Relaxed structures from a DFT study of SiH2OC(CH3)(CHC(CH3)(O)) adsorbed on Rh(211)

They can include metastable forms and reference structures, such as a clean host or a free molecule. Learned potentials proposed many of the starting structures, and made any amorphous part.

A slab (C5H9O2Rh72Si), relaxed in rev-vdW-DF2 with the first 36 atoms held:
89
Lattice="10.4379 0 0 -2.0876 10.227 0 0 0 25" pbc="T T F"
Rh 9.394 0.852 6
Rh 7.307 2.557 6
Rh 5.219 4.261 6
Rh 3.131 5.966 6
Rh 1.044 7.67 6
Rh -1.044 9.375 6
Rh 3.479 0 6.778
Rh 1.392 1.704 6.778
Rh -0.696 3.409 6.778
Rh 7.654 5.114 6.778
Rh 5.567 6.818 6.778
Rh 3.479 8.523 6.778
Rh 5.915 0.852 7.556
Rh 3.827 2.557 7.556
Rh 1.74 4.261 7.556
Rh -0.348 5.966 7.556
Rh 8.002 7.67 7.556
Rh 5.915 9.375 7.556
Rh 0 0 8.334
Rh 8.35 1.704 8.334
Rh 6.263 3.409 8.334
Rh 4.175 5.114 8.334
Rh 2.088 6.818 8.334
Rh 0 8.523 8.334
Rh 2.436 0.852 9.112
Rh 0.348 2.557 9.112
Rh 8.698 4.261 9.112
Rh 6.611 5.966 9.112
Rh 4.523 7.67 9.112
Rh 2.436 9.375 9.112
Rh 6.959 0 9.89
Rh 4.871 1.704 9.89
Rh 2.783 3.409 9.89
Rh 0.696 5.114 9.89
Rh -1.392 6.818 9.89
Rh 6.959 8.523 9.89
Rh 5.214 4.249 10.647
Rh 3.129 5.949 10.644
Rh 1.051 7.653 10.618
Rh -1.053 9.369 10.643
Rh 9.382 0.841 10.661
Rh 7.299 2.548 10.659
Rh 1.381 1.673 11.418
Rh 9.73 3.396 11.404
Rh 7.638 5.094 11.402
Rh 5.548 6.802 11.403
Rh 3.46 8.511 11.41
Rh 1.382 10.201 11.425
Rh 5.893 0.849 12.197
Rh 3.821 2.518 12.209
Rh 1.745 4.255 12.178
Rh -0.36 5.977 12.189
Rh 7.991 7.676 12.189
Rh 5.897 9.4 12.211
Rh 0.009 8.495 12.944
Rh 10.4 0.021 13.015
Rh 8.336 1.72 13.046
Rh 6.266 3.41 13.037
Rh 4.186 5.09 13.022
Rh 2.109 6.787 12.983
Rh 0.314 2.574 13.7
Rh 8.691 4.301 13.713
Rh 6.639 5.956 13.707
Rh 4.555 7.619 13.685
Rh 2.37 0.85 13.87
Rh 2.465 9.267 13.872
Rh 4.871 1.757 14.449
Rh 2.723 3.42 14.417
Rh 0.666 5.089 14.424
Rh 6.932 8.491 14.425
Rh -1.318 6.939 14.539
Rh 4.81 10.168 14.516
Si 0.319 9.087 15.161
H 1.794 0.583 15.4
H -1.038 8.224 15.739
H 2.129 6.595 15.846
H 3.892 6.891 15.88
C 2.659 8.712 15.943
C 2.916 7.249 16.264
O 4.94 1.507 16.433
C 3.836 9.537 16.363
O 1.353 9.036 16.484
C 5.965 0.713 16.639
H 4.627 8.957 16.858
H 7.417 2.258 16.974
C 7.106 1.304 17.425
H 2.914 7.13 17.363
H 7.969 0.628 17.479
H 6.753 1.519 18.448

A slab (C5H9O2Rh72Si), relaxed in rev-vdW-DF2 with the first 36 atoms held:
89
Lattice="10.4379 0 0 -2.0876 10.227 0 0 0 25" pbc="T T F"
Rh 9.394 0.852 6
Rh 7.307 2.557 6
Rh 5.219 4.261 6
Rh 3.131 5.966 6
Rh 1.044 7.67 6
Rh -1.044 9.375 6
Rh 3.479 0 6.778
Rh 1.392 1.704 6.778
Rh -0.696 3.409 6.778
Rh 7.654 5.114 6.778
Rh 5.567 6.818 6.778
Rh 3.479 8.523 6.778
Rh 5.915 0.852 7.556
Rh 3.827 2.557 7.556
Rh 1.74 4.261 7.556
Rh -0.348 5.966 7.556
Rh 8.002 7.67 7.556
Rh 5.915 9.375 7.556
Rh 0 0 8.334
Rh 8.35 1.704 8.334
Rh 6.263 3.409 8.334
Rh 4.175 5.114 8.334
Rh 2.088 6.818 8.334
Rh 0 8.523 8.334
Rh 2.436 0.852 9.112
Rh 0.348 2.557 9.112
Rh 8.698 4.261 9.112
Rh 6.611 5.966 9.112
Rh 4.523 7.67 9.112
Rh 2.436 9.375 9.112
Rh 6.959 0 9.89
Rh 4.871 1.704 9.89
Rh 2.783 3.409 9.89
Rh 0.696 5.114 9.89
Rh -1.392 6.818 9.89
Rh 6.959 8.523 9.89
Rh 9.386 0.836 10.649
Rh 7.294 2.551 10.651
Rh 5.206 4.248 10.657
Rh 3.122 5.949 10.658
Rh 1.032 7.656 10.654
Rh -1.056 9.357 10.661
Rh 1.381 1.684 11.396
Rh 9.726 3.397 11.4
Rh 7.634 5.103 11.418
Rh 5.554 6.801 11.4
Rh 3.465 8.495 11.404
Rh 1.383 10.212 11.391
Rh 5.928 0.852 12.191
Rh 3.856 2.536 12.217
Rh 1.744 4.264 12.182
Rh -0.347 5.964 12.179
Rh 7.999 7.674 12.231
Rh 5.902 9.392 12.204
Rh 0.005 0 13.027
Rh 8.365 1.721 12.999
Rh 6.269 3.41 13.042
Rh 4.176 5.102 13.042
Rh 2.084 6.818 13.039
Rh -0.002 8.532 13.025
Rh 2.424 0.843 13.697
Rh 0.348 2.547 13.693
Rh 8.707 4.242 13.695
Rh 4.496 7.624 13.681
Rh 2.397 9.357 13.677
Rh 6.569 5.932 13.792
Rh 2.748 3.363 14.419
Rh 0.693 5.053 14.447
Rh 4.847 10.188 14.421
Rh 4.82 1.704 14.487
Rh -1.374 6.764 14.502
Rh 6.918 8.513 14.487
H -0.179 6.167 15.591
Si 7.335 6.367 16
O 5.905 0.753 16.243
H 9.024 1.85 16.278
H 7.479 2.74 16.347
H -0.055 0.352 16.406
C 7.227 0.63 16.388
C 5.594 9.465 16.459
C 6.929 8.897 16.569
C 8.02 1.858 16.72
H 4.796 8.75 16.683
H -1.395 9.029 16.845
H 7.234 5.2 16.937
C 8.156 9.662 16.99
O 6.909 7.589 17.105
H 8.121 1.943 17.816
H 8.088 9.921 18.063

A slab (C5H9O2Rh72Si), relaxed in rev-vdW-DF2 with the first 36 atoms held:
89
Lattice="10.4379 0 0 -2.0876 10.227 0 0 0 25" pbc="T T F"
Rh 9.394 0.852 6
Rh 7.307 2.557 6
Rh 5.219 4.261 6
Rh 3.131 5.966 6
Rh 1.044 7.67 6
Rh -1.044 9.375 6
Rh 3.479 0 6.778
Rh 1.392 1.704 6.778
Rh -0.696 3.409 6.778
Rh 7.654 5.114 6.778
Rh 5.567 6.818 6.778
Rh 3.479 8.523 6.778
Rh 5.915 0.852 7.556
Rh 3.827 2.557 7.556
Rh 1.74 4.261 7.556
Rh -0.348 5.966 7.556
Rh 8.002 7.67 7.556
Rh 5.915 9.375 7.556
Rh 0 0 8.334
Rh 8.35 1.704 8.334
Rh 6.263 3.409 8.334
Rh 4.175 5.114 8.334
Rh 2.088 6.818 8.334
Rh 0 8.523 8.334
Rh 2.436 0.852 9.112
Rh 0.348 2.557 9.112
Rh 8.698 4.261 9.112
Rh 6.611 5.966 9.112
Rh 4.523 7.67 9.112
Rh 2.436 9.375 9.112
Rh 6.959 0 9.89
Rh 4.871 1.704 9.89
Rh 2.783 3.409 9.89
Rh 0.696 5.114 9.89
Rh -1.392 6.818 9.89
Rh 6.959 8.523 9.89
Rh 9.386 0.844 10.631
Rh 7.289 2.549 10.646
Rh 3.125 5.957 10.648
Rh 1.041 7.652 10.645
Rh -1.052 9.363 10.632
Rh 5.21 4.255 10.651
Rh 1.377 1.681 11.431
Rh 9.729 3.381 11.43
Rh 7.634 5.096 11.41
Rh 5.553 6.798 11.401
Rh 3.456 8.507 11.409
Rh 1.364 10.21 11.436
Rh 5.91 0.843 12.194
Rh 3.815 2.544 12.172
Rh 1.725 4.249 12.191
Rh -0.346 5.961 12.178
Rh 7.992 7.675 12.201
Rh 5.921 9.371 12.178
Rh 8.349 10.223 12.941
Rh 8.327 1.708 12.973
Rh 6.253 3.42 13.041
Rh 4.167 5.115 13.039
Rh 2.103 6.817 13.035
Rh 0.012 8.527 13.008
Rh 8.689 4.254 13.695
Rh 6.584 5.993 13.707
Rh 4.522 7.664 13.701
Rh 2.441 9.387 13.748
Rh 0.309 2.506 13.822
Rh 2.377 0.85 13.912
Rh 6.949 0.009 14.45
Rh 4.857 1.688 14.421
Rh 2.776 3.42 14.412
Rh 0.67 5.086 14.419
Rh 9.032 6.779 14.474
Rh 6.996 8.548 14.464
Si 0.01 8.438 15.329
O 8.824 0.087 15.754
C 0.31 1.621 15.84
C 1.521 0.74 15.885
C 9.361 1.239 15.99
H 8.926 6.777 16.071
H 7.439 2.204 16.174
H 1.169 8.08 16.217
O -0.864 9.62 16.16
H 0.489 2.565 16.374
H 8.828 3.278 16.544
C 8.442 2.252 16.627
H 2.772 2.324 16.738
H 3.498 0.691 16.811
C 2.554 1.251 16.888
H 8.344 1.994 17.697
H 2.154 1.117 17.911

A slab (C5H9O2Rh72Si), relaxed in rev-vdW-DF2 with the first 36 atoms held:
89
Lattice="10.4379 0 0 -2.0876 10.227 0 0 0 25" pbc="T T F"
Rh 9.394 0.852 6
Rh 7.307 2.557 6
Rh 5.219 4.261 6
Rh 3.131 5.966 6
Rh 1.044 7.67 6
Rh -1.044 9.375 6
Rh 3.479 0 6.778
Rh 1.392 1.704 6.778
Rh -0.696 3.409 6.778
Rh 7.654 5.114 6.778
Rh 5.567 6.818 6.778
Rh 3.479 8.523 6.778
Rh 5.915 0.852 7.556
Rh 3.827 2.557 7.556
Rh 1.74 4.261 7.556
Rh -0.348 5.966 7.556
Rh 8.002 7.67 7.556
Rh 5.915 9.375 7.556
Rh 0 0 8.334
Rh 8.35 1.704 8.334
Rh 6.263 3.409 8.334
Rh 4.175 5.114 8.334
Rh 2.088 6.818 8.334
Rh 0 8.523 8.334
Rh 2.436 0.852 9.112
Rh 0.348 2.557 9.112
Rh 8.698 4.261 9.112
Rh 6.611 5.966 9.112
Rh 4.523 7.67 9.112
Rh 2.436 9.375 9.112
Rh 6.959 0 9.89
Rh 4.871 1.704 9.89
Rh 2.783 3.409 9.89
Rh 0.696 5.114 9.89
Rh -1.392 6.818 9.89
Rh 6.959 8.523 9.89
Rh 5.216 4.254 10.637
Rh 3.123 5.954 10.647
Rh 9.383 0.835 10.661
Rh 7.3 2.543 10.656
Rh 1.037 7.662 10.652
Rh -1.047 9.359 10.665
Rh 1.375 1.675 11.393
Rh 9.731 3.389 11.394
Rh 7.641 5.09 11.4
Rh 5.548 6.802 11.4
Rh 3.459 8.509 11.405
Rh 1.377 10.197 11.435
Rh 5.903 0.848 12.192
Rh 3.845 2.55 12.182
Rh 1.744 4.257 12.173
Rh -0.349 5.977 12.2
Rh 8.002 7.672 12.185
Rh 5.905 9.39 12.202
Rh 10.427 0.008 13.034
Rh 8.348 1.708 13.043
Rh 6.262 3.403 13.023
Rh 4.181 5.096 13.021
Rh 2.101 6.8 12.989
Rh 0.003 8.501 13.128
Rh 2.426 0.884 13.745
Rh 0.33 2.548 13.695
Rh 8.682 4.239 13.697
Rh 6.611 5.942 13.695
Rh 4.553 7.627 13.682
Rh 2.471 9.297 13.828
Rh 4.853 1.739 14.445
Rh 2.727 3.404 14.406
Rh 0.654 5.051 14.447
Rh 6.948 8.472 14.42
Rh 8.996 6.771 14.479
Rh 4.829 10.172 14.5
Si 0.071 9.397 15.316
H -0.349 5.965 15.581
H 1.936 6.731 15.829
H 3.716 6.914 15.882
C 2.607 8.807 15.912
C 2.76 7.333 16.249
H -1.077 9.45 16.284
C 3.838 9.551 16.333
O 5.092 1.587 16.422
O 1.355 9.247 16.408
C 6.053 0.718 16.634
H 4.592 8.917 16.815
H 7.611 2.149 16.99
H 2.735 7.224 17.35
C 7.219 1.226 17.441
H 8.025 0.486 17.519
H 6.862 1.477 18.454

A slab (C5H9O2Rh72Si), relaxed in rev-vdW-DF2 with the first 36 atoms held:
89
Lattice="10.4379 0 0 -2.0876 10.227 0 0 0 25" pbc="T T F"
Rh 9.394 0.852 6
Rh 7.307 2.557 6
Rh 5.219 4.261 6
Rh 3.131 5.966 6
Rh 1.044 7.67 6
Rh -1.044 9.375 6
Rh 3.479 0 6.778
Rh 1.392 1.704 6.778
Rh -0.696 3.409 6.778
Rh 7.654 5.114 6.778
Rh 5.567 6.818 6.778
Rh 3.479 8.523 6.778
Rh 5.915 0.852 7.556
Rh 3.827 2.557 7.556
Rh 1.74 4.261 7.556
Rh -0.348 5.966 7.556
Rh 8.002 7.67 7.556
Rh 5.915 9.375 7.556
Rh 0 0 8.334
Rh 8.35 1.704 8.334
Rh 6.263 3.409 8.334
Rh 4.175 5.114 8.334
Rh 2.088 6.818 8.334
Rh 0 8.523 8.334
Rh 2.436 0.852 9.112
Rh 0.348 2.557 9.112
Rh 8.698 4.261 9.112
Rh 6.611 5.966 9.112
Rh 4.523 7.67 9.112
Rh 2.436 9.375 9.112
Rh 6.959 0 9.89
Rh 4.871 1.704 9.89
Rh 2.783 3.409 9.89
Rh 0.696 5.114 9.89
Rh -1.392 6.818 9.89
Rh 6.959 8.523 9.89
Rh 9.37 0.861 10.607
Rh 3.127 5.96 10.639
Rh 1.038 7.664 10.645
Rh -1.043 9.359 10.624
Rh 7.294 2.541 10.672
Rh 5.219 4.243 10.675
Rh 1.381 1.691 11.423
Rh 9.719 3.385 11.431
Rh 7.647 5.091 11.409
Rh 5.553 6.792 11.402
Rh 3.46 8.497 11.398
Rh 1.371 10.211 11.41
Rh 5.914 0.842 12.175
Rh 3.816 2.547 12.19
Rh 1.724 4.243 12.175
Rh -0.36 5.963 12.194
Rh 8.008 7.655 12.174
Rh 5.912 9.366 12.161
Rh 10.414 0.006 12.88
Rh 4.164 5.112 13.02
Rh 2.078 6.795 13.025
Rh 0.033 8.521 13.027
Rh 8.381 1.677 13.128
Rh 6.287 3.44 13.056
Rh 6.597 5.975 13.727
Rh 4.477 7.638 13.68
Rh 2.449 9.347 13.701
Rh 2.436 0.785 13.842
Rh 0.343 2.521 13.832
Rh 8.686 4.259 13.818
Rh 2.757 3.405 14.443
Rh 0.691 5.095 14.42
Rh 6.915 8.509 14.436
Rh 4.824 10.112 14.432
Rh 4.874 1.608 14.491
Rh -1.358 6.893 14.51
Si -1.379 9.578 14.962
O 6.454 3.053 15.085
H 3.182 1.772 15.225
H 7.369 6.896 15.187
C 8.594 1.927 15.27
C 7.785 3.182 15.467
H 7.997 1.015 15.657
C 10.035 1.786 15.705
O -0.059 0.442 16.041
H 0.108 3.725 16.596
H 7.018 4.723 16.734
C 0.183 2.649 16.81
C 7.811 3.965 16.773
H 1.246 2.394 16.924
H 8.761 4.471 16.967
H 7.595 3.28 17.613
H -0.326 2.437 17.768

A slab (C5H9O2Rh72Si), relaxed in rev-vdW-DF2 with the first 36 atoms held:
89
Lattice="10.4379 0 0 -2.0876 10.227 0 0 0 25" pbc="T T F"
Rh 9.394 0.852 6
Rh 7.307 2.557 6
Rh 5.219 4.261 6
Rh 3.131 5.966 6
Rh 1.044 7.67 6
Rh -1.044 9.375 6
Rh 3.479 0 6.778
Rh 1.392 1.704 6.778
Rh -0.696 3.409 6.778
Rh 7.654 5.114 6.778
Rh 5.567 6.818 6.778
Rh 3.479 8.523 6.778
Rh 5.915 0.852 7.556
Rh 3.827 2.557 7.556
Rh 1.74 4.261 7.556
Rh -0.348 5.966 7.556
Rh 8.002 7.67 7.556
Rh 5.915 9.375 7.556
Rh 0 0 8.334
Rh 8.35 1.704 8.334
Rh 6.263 3.409 8.334
Rh 4.175 5.114 8.334
Rh 2.088 6.818 8.334
Rh 0 8.523 8.334
Rh 2.436 0.852 9.112
Rh 0.348 2.557 9.112
Rh 8.698 4.261 9.112
Rh 6.611 5.966 9.112
Rh 4.523 7.67 9.112
Rh 2.436 9.375 9.112
Rh 6.959 0 9.89
Rh 4.871 1.704 9.89
Rh 2.783 3.409 9.89
Rh 0.696 5.114 9.89
Rh -1.392 6.818 9.89
Rh 6.959 8.523 9.89
Rh 9.393 0.853 10.646
Rh 7.305 2.555 10.649
Rh 3.128 5.951 10.641
Rh 1.028 7.669 10.644
Rh 5.21 4.246 10.65
Rh -1.056 9.367 10.655
Rh 1.379 1.69 11.401
Rh 9.724 3.396 11.398
Rh 7.638 5.101 11.402
Rh 5.541 6.798 11.418
Rh 3.464 8.507 11.424
Rh 1.383 10.201 11.425
Rh 5.915 0.843 12.174
Rh 3.814 2.556 12.187
Rh 1.712 4.262 12.205
Rh -0.372 5.973 12.224
Rh 8.006 7.667 12.193
Rh 5.917 9.374 12.179
Rh 0 0.007 13.042
Rh 6.263 3.398 13.04
Rh 4.177 5.085 13.007
Rh 2.048 6.771 12.957
Rh -0.028 8.527 13.005
Rh 8.348 1.702 13.055
Rh 2.391 0.856 13.726
Rh 0.333 2.546 13.701
Rh 8.68 4.229 13.695
Rh 6.595 5.912 13.708
Rh 4.548 7.645 13.813
Rh 2.404 9.376 13.851
Rh 6.968 0.017 14.421
Rh 4.868 1.716 14.425
Rh 2.772 3.386 14.425
Rh 6.954 8.546 14.419
Rh 0.726 5.096 14.545
Rh 9.017 6.791 14.478
H 5.777 7.082 14.95
H 3.688 0.293 14.972
Si 2.65 7.41 15.054
H 0.499 8.653 16.399
C 1.484 5.558 16.516
O 8.377 6.672 16.452
O 2.244 6.75 16.525
C -0.763 6.87 16.538
H 3.145 4.162 16.551
C 0.063 5.646 16.566
H -0.485 4.758 16.899
C -0.286 8.215 17.03
H -1.145 8.899 17.041
C 2.236 4.422 17.147
H 1.604 3.532 17.255
H 0.123 8.118 18.05
H 2.611 4.725 18.141
